Relaxed surfaces of Zr2Y3SbSn2 (Cmcm)

Miller indices refer to the conventional cell with roughly a = 15.3 Å, b = 8.8 Å, c = 6.1 Å. A slab's termination, or an adsorbate's site, needn't be the most stable one. Unless it was free, the lattice is the bulk crystal's, which may come from another functional.

A (100) slab (4 Sb, 8 Sn, 12 Y and 8 Zr atoms), relaxed in r2SCAN with the first 12 atoms held:
32
Lattice="6.0814 0 0 0 8.8475 0 0 0 28.684" pbc="T T F"
Sn 4.561 2.649 12.232
Sn 1.52 6.198 12.232
Zr 0 0 12.742
Zr 3.041 0 12.742
Y 1.52 3.372 13.406
Y 4.561 5.475 13.406
Sb 1.52 0.953 15.278
Y 4.561 2.216 15.278
Y 1.52 6.631 15.278
Sb 4.561 7.895 15.278
Y 1.52 3.372 17.151
Y 4.561 5.475 17.151
Y 1.52 2.458 7.664
Sb 4.561 3.358 7.699
Sb 1.52 5.489 7.699
Y 4.561 6.389 7.664
Y 4.561 1.065 9.573
Y 1.52 7.783 9.573
Zr 0 4.424 10.183
Zr 3.041 4.424 10.183
Sn 1.52 1.766 10.657
Sn 4.561 7.082 10.657
Zr 0 0 17.907
Zr 3.041 0 17.907
Sn 4.561 2.652 18.233
Sn 1.52 6.195 18.233
Sn 1.52 1.741 20.125
Sn 4.561 7.106 20.125
Zr 0 4.424 20.19
Zr 3.041 4.424 20.19
Y 4.561 1.256 20.909
Y 1.52 7.592 20.909

A (100) slab (4 Sb, 8 Sn, 12 Y and 8 Zr atoms), relaxed in r2SCAN:
32
Lattice="6.0814 0 0 0 8.8475 0 0 0 30.5568" pbc="T T F"
Y 1.52 3.059 7.764
Sb 4.561 3.658 7.782
Y 1.52 7.5 9.542
Y 4.561 1.173 9.607
Zr 3.043 4.416 10.302
Zr 6.079 4.416 10.302
Sn 1.52 1.646 10.489
Sn 4.561 7.105 10.548
Sn 4.561 2.64 12.29
Sn 1.52 6.194 12.301
Zr 0.004 8.837 12.688
Zr 3.037 8.837 12.688
Y 1.52 3.313 13.363
Y 4.561 5.508 13.4
Sb 1.52 0.936 15.276
Y 4.561 2.201 15.279
Y 1.52 6.647 15.278
Sb 4.561 7.911 15.281
Y 1.52 3.34 17.157
Y 4.561 5.535 17.194
Zr 3.045 0.01 17.869
Zr 6.077 0.01 17.869
Sn 4.561 2.654 18.255
Sn 1.52 6.207 18.267
Sn 1.52 1.742 20.008
Sn 4.561 7.201 20.067
Zr 0.002 4.431 20.255
Zr 3.039 4.431 20.255
Y 1.52 7.675 20.95
Y 4.561 1.347 21.014
Sb 1.52 5.19 22.774
Y 4.561 5.788 22.792

A (110) slab (4 Sb, 8 Sn, 12 Y and 8 Zr atoms), relaxed in r2SCAN:
32
Lattice="6.0814 0 0 0 8.8183 0 0 0 29.0805" pbc="T T F"
Sb 1.52 2.466 7.642
Sn 4.561 6.286 7.579
Zr 3.079 8.782 8.281
Zr 6.043 8.782 8.281
Y 4.561 3.237 8.587
Y 1.52 5.499 8.629
Sn 4.561 0.909 10.727
Y 1.52 2.269 10.734
Y 4.561 6.488 10.668
Sn 1.52 7.864 10.725
Y 4.561 3.29 12.583
Y 1.52 5.492 12.633
Zr 0.001 8.796 13.256
Zr 3.04 8.796 13.256
Sb 4.561 6.121 13.709
Sn 1.52 2.645 13.769
Sn 4.561 1.734 15.311
Sb 1.52 7.077 15.372
Zr 3.042 4.402 15.825
Zr 6.08 4.402 15.825
Y 4.561 7.706 16.447
Y 1.52 1.089 16.498
Y 4.561 2.111 18.347
Sn 1.52 3.471 18.354
Sn 4.561 5.335 18.356
Y 1.52 6.711 18.413
Y 1.52 1.143 20.493
Y 4.561 7.699 20.451
Zr 0.038 4.416 20.799
Zr 3.003 4.416 20.799
Sb 4.561 1.914 21.439
Sn 1.52 6.912 21.501

A (001) slab (4 Sb, 8 Sn, 12 Y and 8 Zr atoms), relaxed in r2SCAN:
32
Lattice="8.8183 0 0 4.3799 7.6537 0 0 0 27.4629" pbc="T T F"
Zr 4.364 2.557 8.016
Sb 7.089 2.989 9.049
Sn 11.462 4.651 9.076
Sn 7.843 7.639 9.07
Y 1.136 1.966 9.298
Y 5.541 5.656 9.299
Y 10.916 7.641 9.307
Zr 8.797 5.114 10.586
Zr 4.423 2.556 10.737
Y 2.185 0.036 12.217
Y 7.688 1.944 12.212
Sn 10.532 3.056 12.226
Sb 6.139 4.68 12.229
Y 12.084 5.759 12.205
Sn 9.693 7.635 12.234
Zr 4.406 2.555 13.702
Zr 8.793 5.098 13.76
Sn 3.506 0.019 15.228
Sb 7.06 2.973 15.234
Sn 2.667 4.598 15.237
Y 11.013 7.618 15.246
Y 1.114 1.895 15.258
Y 5.51 5.71 15.251
Zr 8.775 5.098 16.726
Zr 4.401 2.539 16.876
Y 2.283 0.013 18.156
Y 7.657 1.998 18.164
Y 12.062 5.687 18.165
Sn 5.355 0.015 18.393
Sn 1.736 3.002 18.387
Sb 6.109 4.665 18.414
Zr 8.834 5.097 19.447

A (011) slab (10 Sb, 20 Sn, 30 Y and 20 Zr atoms), relaxed in r2SCAN:
80
Lattice="10.736 0 0 0 15.2568 0 0 0 26.7498" pbc="T T F"
Sb 0.404 0 7.705
Y 5.679 1.95 7.904
Y 5.679 13.307 7.904
Sn 10.27 4.6 8.079
Sn 10.27 10.656 8.079
Sn 4.232 4.561 8.438
Y 4.61 7.628 8.436
Y 9.937 7.628 8.423
Sn 4.232 10.696 8.438
Zr 1.82 2.567 8.454
Zr 7.311 4.996 8.494
Zr 7.311 10.261 8.494
Zr 1.82 12.689 8.454
Sb 3.642 0 9.016
Y 9.092 1.874 9.006
Y 9.092 13.382 9.006
Sb 7.326 7.628 10.041
Y 1.881 5.706 10.102
Y 1.881 9.551 10.102
Sn 6.752 3.013 10.688
Sn 6.752 12.244 10.688
Y 0.978 0 10.838
Zr 3.68 2.532 10.817
Zr 3.68 12.725 10.817
Y 6.351 0 10.888
Zr 9.003 5.12 10.941
Zr 9.003 10.136 10.941
Sn 0.6 3.043 11.157
Sn 0.6 12.214 11.157
Y 5.389 5.73 11.482
Y 5.389 9.527 11.482
Sb 10.688 7.628 11.566
Sb 3.72 0 12.642
Y 9.01 1.864 12.739
Y 9.01 13.393 12.739
Sn 3.051 4.573 13.073
Sn 3.051 10.684 13.073
Zr 5.368 2.518 13.375
Zr 0 5.107 13.375
Y 2.699 7.628 13.36
Y 8.037 7.628 13.39
Zr 0 10.15 13.375
Zr 5.368 12.738 13.375
Sn 7.685 4.573 13.677
Sn 7.685 10.684 13.677
Y 1.726 1.864 14.011
Y 1.726 13.393 14.011
Sb 7.016 0 14.108
Sb 0.048 7.628 15.184
Y 5.347 5.73 15.268
Y 5.347 9.527 15.268
Sn 10.136 3.043 15.592
Sn 10.136 12.214 15.592
Zr 1.733 5.12 15.809
Zr 1.733 10.136 15.809
Y 4.385 0 15.862
Y 9.758 0 15.912
Zr 7.056 2.532 15.933
Zr 7.056 12.725 15.933
Sn 3.985 3.013 16.062
Sn 3.985 12.244 16.062
Y 8.855 5.706 16.648
Y 8.855 9.551 16.648
Sb 3.41 7.628 16.709
Sb 7.094 0 17.734
Y 1.644 1.874 17.744
Y 1.644 13.382 17.744
Zr 8.916 2.567 18.296
Sn 6.504 4.561 18.312
Zr 3.425 4.996 18.256
Y 0.799 7.628 18.327
Y 6.126 7.628 18.314
Zr 3.425 10.261 18.256
Sn 6.504 10.696 18.312
Zr 8.916 12.689 18.296
Sn 0.466 4.6 18.671
Sn 0.466 10.656 18.671
Y 5.057 1.95 18.846
Y 5.057 13.307 18.846
Sb 10.332 0 19.044
